Relaxed surfaces of Mn3InC (Pm-3m)

Miller indices refer to the conventional cell with roughly a = 3.9 Å. A slab's termination, or an adsorbate's site, needn't be the most stable one. Unless it was free, the lattice is the bulk crystal's, which may come from another functional.

A (100) slab (4 C, 4 In and 12 Mn atoms, net moment 1.9 μB), relaxed in RPBE with the first 10 atoms held:
20
Lattice="4.0982 0 0 0 4.0982 0 0 0 28.3067" pbc="T T F"
In 0 0 5.746
Mn 2.049 2.049 5.99
Mn 2.049 0 7.893
Mn 0 2.049 7.893
C 2.049 2.049 7.959
In 0 0 9.899
Mn 2.049 2.049 9.946
Mn 2.049 0 11.897
Mn 0 2.049 11.897
C 2.049 2.049 11.93
In 0 0 13.875
Mn 2.049 2.049 13.926
Mn 2.049 0 15.872
Mn 0 2.049 15.872
C 2.049 2.049 15.914
In 0 0 17.843
Mn 2.049 2.049 17.915
Mn 2.049 0 19.824
Mn 0 2.049 19.824
C 2.049 2.049 19.957

A (100) slab with H added as an adsorbate (16 C, 1 H, 16 In and 48 Mn atoms, net moment 6.4 μB), relaxed in RPBE with the first 40 atoms held:
81
Lattice="8.1964 0 0 0 8.1964 0 0 0 28.3067" pbc="T T F"
In 0 0 5.746
In 4.098 0 5.746
In 0 4.098 5.746
In 4.098 4.098 5.746
Mn 2.049 2.049 5.99
Mn 6.147 2.049 5.99
Mn 2.049 6.147 5.99
Mn 6.147 6.147 5.99
Mn 2.049 0 7.893
Mn 6.147 0 7.893
Mn 0 2.049 7.893
Mn 4.098 2.049 7.893
Mn 2.049 4.098 7.893
Mn 6.147 4.098 7.893
Mn 0 6.147 7.893
Mn 4.098 6.147 7.893
C 2.049 2.049 7.959
C 6.147 2.049 7.959
C 2.049 6.147 7.959
C 6.147 6.147 7.959
In 0 0 9.899
In 4.098 0 9.899
Mn 2.049 2.049 9.946
Mn 6.147 2.049 9.946
In 0 4.098 9.899
In 4.098 4.098 9.899
Mn 2.049 6.147 9.946
Mn 6.147 6.147 9.946
Mn 2.049 0 11.897
Mn 6.147 0 11.897
Mn 0 2.049 11.897
C 2.049 2.049 11.93
Mn 4.098 2.049 11.897
C 6.147 2.049 11.93
Mn 2.049 4.098 11.897
Mn 6.147 4.098 11.897
Mn 0 6.147 11.897
C 2.049 6.147 11.93
Mn 4.098 6.147 11.897
C 6.147 6.147 11.93
In 0 0 13.881
In 4.098 0.001 13.867
Mn 2.046 2.047 13.926
Mn 6.151 2.045 13.925
In -0.001 4.099 13.867
In 4.099 4.097 13.879
Mn 2.047 6.149 13.926
Mn 6.15 6.151 13.926
Mn 2.05 0.004 15.885
Mn 6.143 0.003 15.886
Mn 4.1 2.021 15.859
C 2.052 2.051 15.915
C 6.144 2.052 15.916
Mn 8.194 2.054 15.886
Mn 2.024 4.096 15.856
Mn 6.176 4.096 15.859
C 2.05 6.146 15.908
C 6.145 6.144 15.915
Mn 8.192 6.146 15.885
Mn 4.101 6.172 15.856
In 4.105 4.092 17.737
In 8.188 0.008 17.857
Mn 2.052 2.059 17.916
Mn 6.144 2.052 17.922
In 0.015 4.104 17.891
Mn 2.048 6.149 17.898
Mn 6.138 6.144 17.916
In 4.092 8.181 17.891
Mn 2.039 0.007 19.839
Mn 0.005 2.077 19.843
Mn 4.084 2.127 19.816
Mn 2.223 4.133 19.841
Mn 6.07 4.112 19.816
Mn 4.063 5.974 19.841
Mn 8.189 6.158 19.839
Mn 6.119 8.191 19.843
C 2.033 6.163 19.939
C 2.048 2.063 19.955
C 6.146 2.051 19.958
C 6.134 6.148 19.955
H 3.81 4.387 20.637

A (100) slab with H added as an adsorbate (16 C, 1 H, 16 In and 48 Mn atoms, net moment 6.1 μB), relaxed in RPBE with the first 40 atoms held:
81
Lattice="8.1964 0 0 0 8.1964 0 0 0 28.3067" pbc="T T F"
In 0 0 5.746
In 4.098 0 5.746
In 0 4.098 5.746
In 4.098 4.098 5.746
Mn 2.049 2.049 5.99
Mn 6.147 2.049 5.99
Mn 2.049 6.147 5.99
Mn 6.147 6.147 5.99
Mn 2.049 0 7.893
Mn 6.147 0 7.893
Mn 0 2.049 7.893
Mn 4.098 2.049 7.893
Mn 2.049 4.098 7.893
Mn 6.147 4.098 7.893
Mn 0 6.147 7.893
Mn 4.098 6.147 7.893
C 2.049 2.049 7.959
C 6.147 2.049 7.959
C 2.049 6.147 7.959
C 6.147 6.147 7.959
In 0 0 9.899
In 4.098 0 9.899
Mn 2.049 2.049 9.946
Mn 6.147 2.049 9.946
In 0 4.098 9.899
In 4.098 4.098 9.899
Mn 2.049 6.147 9.946
Mn 6.147 6.147 9.946
Mn 2.049 0 11.897
Mn 6.147 0 11.897
Mn 0 2.049 11.897
C 2.049 2.049 11.93
Mn 4.098 2.049 11.897
C 6.147 2.049 11.93
Mn 2.049 4.098 11.897
Mn 6.147 4.098 11.897
Mn 0 6.147 11.897
C 2.049 6.147 11.93
Mn 4.098 6.147 11.897
C 6.147 6.147 11.93
In 0 0 13.881
In 4.097 0 13.865
Mn 2.045 2.047 13.926
Mn 6.151 2.045 13.925
In 4.1 4.098 13.879
In 8.195 4.098 13.866
Mn 2.045 6.15 13.926
Mn 6.151 6.152 13.925
Mn 2.054 0 15.89
Mn 6.137 0 15.89
C 2.051 2.049 15.911
Mn 4.101 2.017 15.856
Mn 8.192 2.045 15.885
C 6.143 2.052 15.915
Mn 2.022 4.098 15.85
Mn 6.177 4.098 15.855
C 2.051 6.147 15.911
C 6.143 6.145 15.915
Mn 4.101 6.179 15.856
Mn 8.192 6.151 15.885
In 4.104 4.098 17.721
In 4.091 0 17.911
In 8.187 0 17.864
Mn 2.05 2.052 17.904
Mn 6.138 2.052 17.92
In 0.016 4.098 17.873
Mn 2.05 6.145 17.904
Mn 6.138 6.144 17.92
Mn 2.042 0 19.846
Mn 6.112 0 19.85
Mn 8.193 2.067 19.839
Mn 4.063 2.243 19.843
Mn 2.177 4.098 19.811
Mn 6.107 4.098 19.799
Mn 4.063 5.953 19.843
Mn 8.193 6.13 19.839
C 2.038 2.05 19.947
C 2.038 6.147 19.947
C 6.132 2.052 19.957
C 6.132 6.144 19.957
H 3.78 4.098 20.57

A (100) slab with H added as an adsorbate (16 C, 1 H, 16 In and 48 Mn atoms, net moment 7 μB), relaxed in RPBE with the first 40 atoms held:
81
Lattice="8.1964 0 0 0 8.1964 0 0 0 28.3067" pbc="T T F"
C 2.049 2.049 5.851
C 6.147 2.049 5.851
C 2.049 6.147 5.851
C 6.147 6.147 5.851
Mn 2.049 0 5.981
Mn 6.147 0 5.981
Mn 0 2.049 5.981
Mn 4.098 2.049 5.981
Mn 2.049 4.098 5.981
Mn 6.147 4.098 5.981
Mn 0 6.147 5.981
Mn 4.098 6.147 5.981
Mn 2.049 2.049 7.894
Mn 6.147 2.049 7.894
Mn 2.049 6.147 7.894
Mn 6.147 6.147 7.894
In 0 0 7.962
In 4.098 0 7.962
In 0 4.098 7.962
In 4.098 4.098 7.962
Mn 2.049 0 9.931
Mn 6.147 0 9.931
Mn 0 2.049 9.931
C 2.049 2.049 9.899
Mn 4.098 2.049 9.931
C 6.147 2.049 9.899
Mn 2.049 4.098 9.931
Mn 6.147 4.098 9.931
Mn 0 6.147 9.931
C 2.049 6.147 9.899
Mn 4.098 6.147 9.931
C 6.147 6.147 9.899
In 0 0 11.93
In 4.098 0 11.93
Mn 2.049 2.049 11.882
Mn 6.147 2.049 11.882
In 0 4.098 11.93
In 4.098 4.098 11.93
Mn 2.049 6.147 11.882
Mn 6.147 6.147 11.882
Mn 2.048 0.001 13.915
Mn 6.149 0.002 13.913
Mn 0 2.05 13.911
C 2.051 2.05 13.872
Mn 4.101 2.051 13.913
C 6.149 2.051 13.881
Mn 2.049 4.1 13.917
Mn 6.148 4.099 13.911
Mn 0.002 6.147 13.917
C 2.05 6.148 13.877
Mn 4.099 6.146 13.915
C 6.149 6.149 13.872
In 0.001 0.008 15.937
In 4.102 0.004 15.931
Mn 2.047 2.055 15.85
Mn 6.152 2.053 15.864
In 4.106 4.1 15.937
In 8.193 4.095 15.938
Mn 2.051 6.149 15.861
Mn 6.153 6.145 15.85
C 2.041 2.061 17.839
C 6.16 6.14 17.839
Mn 2.06 0.013 17.909
C 6.141 2.043 17.875
Mn 4.094 2.052 17.916
Mn 8.186 2.055 17.949
Mn 2.051 4.115 17.912
Mn 6.154 4.088 17.949
Mn 0.016 6.149 17.912
C 2.062 6.16 17.861
Mn 4.111 6.159 17.909
Mn 6.15 8.192 17.916
Mn 2.069 2.076 19.8
Mn 2.067 6.166 19.832
Mn 6.174 6.168 19.8
Mn 6.109 2.01 19.872
In 0.019 4.118 20.073
In 4.09 4.134 20.062
In 4.046 8.144 20.109
In 0.035 8.188 20.062
H 2.577 6.675 21.316

A (100) slab with N added as an adsorbate (16 C, 16 In, 48 Mn and 1 N atoms, net moment 3.8 μB), relaxed in RPBE with the first 40 atoms held:
81
Lattice="8.1964 0 0 0 8.1964 0 0 0 28.3067" pbc="T T F"
In 0 0 5.746
In 4.098 0 5.746
In 0 4.098 5.746
In 4.098 4.098 5.746
Mn 2.049 2.049 5.99
Mn 6.147 2.049 5.99
Mn 2.049 6.147 5.99
Mn 6.147 6.147 5.99
Mn 2.049 0 7.893
Mn 6.147 0 7.893
Mn 0 2.049 7.893
Mn 4.098 2.049 7.893
Mn 2.049 4.098 7.893
Mn 6.147 4.098 7.893
Mn 0 6.147 7.893
Mn 4.098 6.147 7.893
C 2.049 2.049 7.959
C 6.147 2.049 7.959
C 2.049 6.147 7.959
C 6.147 6.147 7.959
In 0 0 9.899
In 4.098 0 9.899
Mn 2.049 2.049 9.946
Mn 6.147 2.049 9.946
In 0 4.098 9.899
In 4.098 4.098 9.899
Mn 2.049 6.147 9.946
Mn 6.147 6.147 9.946
Mn 2.049 0 11.897
Mn 6.147 0 11.897
Mn 0 2.049 11.897
C 2.049 2.049 11.93
Mn 4.098 2.049 11.897
C 6.147 2.049 11.93
Mn 2.049 4.098 11.897
Mn 6.147 4.098 11.897
Mn 0 6.147 11.897
C 2.049 6.147 11.93
Mn 4.098 6.147 11.897
C 6.147 6.147 11.93
In 0 0 13.886
In 4.098 0 13.859
Mn 2.058 2.058 13.925
Mn 6.139 2.058 13.925
In 0 4.098 13.859
In 4.098 4.098 13.891
Mn 2.058 6.139 13.925
Mn 6.139 6.139 13.925
Mn 2.101 0 15.842
Mn 6.096 0 15.842
Mn 0 2.101 15.842
Mn 0 6.096 15.842
C 2.043 2.043 15.909
Mn 4.098 2.042 15.907
C 6.153 2.043 15.909
Mn 2.042 4.098 15.907
Mn 6.155 4.098 15.907
C 2.043 6.153 15.909
Mn 4.098 6.155 15.907
C 6.153 6.153 15.909
In 0 0 17.663
In 4.098 0 17.939
Mn 2.021 2.021 17.917
Mn 6.175 2.021 17.917
In 0 4.098 17.939
In 4.098 4.098 17.866
Mn 2.021 6.175 17.917
Mn 6.175 6.175 17.917
Mn 1.814 0 19.911
Mn 6.382 0 19.911
Mn 0 1.814 19.911
Mn 4.098 2.039 19.85
C 2.052 2.052 19.943
C 6.145 2.052 19.943
Mn 2.039 4.098 19.85
Mn 6.158 4.098 19.85
C 2.052 6.145 19.943
C 6.145 6.145 19.943
Mn 4.098 6.158 19.85
Mn 0 6.382 19.911
N 0 0 20.547

A (100) slab (16 C, 16 In and 48 Mn atoms, net moment 7.7 μB), relaxed in RPBE with the first 40 atoms held:
80
Lattice="8.1964 0 0 0 8.1964 0 0 0 28.3067" pbc="T T F"
In 0 0 5.746
In 4.098 0 5.746
In 0 4.098 5.746
In 4.098 4.098 5.746
Mn 2.049 2.049 5.99
Mn 6.147 2.049 5.99
Mn 2.049 6.147 5.99
Mn 6.147 6.147 5.99
Mn 2.049 0 7.893
Mn 6.147 0 7.893
Mn 0 2.049 7.893
Mn 4.098 2.049 7.893
Mn 2.049 4.098 7.893
Mn 6.147 4.098 7.893
Mn 0 6.147 7.893
Mn 4.098 6.147 7.893
C 2.049 2.049 7.959
C 6.147 2.049 7.959
C 2.049 6.147 7.959
C 6.147 6.147 7.959
In 0 0 9.899
In 4.098 0 9.899
Mn 2.049 2.049 9.946
Mn 6.147 2.049 9.946
In 0 4.098 9.899
In 4.098 4.098 9.899
Mn 2.049 6.147 9.946
Mn 6.147 6.147 9.946
Mn 2.049 0 11.897
Mn 6.147 0 11.897
Mn 0 2.049 11.897
C 2.049 2.049 11.93
Mn 4.098 2.049 11.897
C 6.147 2.049 11.93
Mn 2.049 4.098 11.897
Mn 6.147 4.098 11.897
Mn 0 6.147 11.897
C 2.049 6.147 11.93
Mn 4.098 6.147 11.897
C 6.147 6.147 11.93
In 0 0 13.877
In 4.098 0 13.873
Mn 2.049 2.049 13.926
Mn 6.148 2.049 13.926
In 0 4.098 13.873
In 4.098 4.098 13.875
Mn 2.049 6.148 13.926
Mn 6.148 6.148 13.926
Mn 2.052 0 15.873
Mn 6.144 0 15.873
C 2.049 2.049 15.913
Mn 4.098 2.046 15.873
C 6.148 2.049 15.913
Mn 0 2.052 15.873
Mn 2.046 4.098 15.873
Mn 6.15 4.098 15.873
Mn 0 6.144 15.873
C 2.049 6.148 15.913
Mn 4.098 6.15 15.873
C 6.148 6.148 15.913
In 0 0 17.836
In 4.098 4.098 17.837
In 4.098 0 17.853
Mn 2.05 2.05 17.914
Mn 6.147 2.05 17.914
In 0 4.098 17.853
Mn 2.05 6.147 17.914
Mn 6.147 6.147 17.914
Mn 2.04 0 19.827
Mn 6.156 0 19.827
Mn 0 2.04 19.827
Mn 4.098 2.053 19.825
Mn 2.053 4.098 19.825
Mn 6.143 4.098 19.825
Mn 4.098 6.143 19.825
Mn 0 6.156 19.827
C 2.049 2.049 19.957
C 6.147 2.049 19.957
C 2.049 6.147 19.957
C 6.147 6.147 19.957
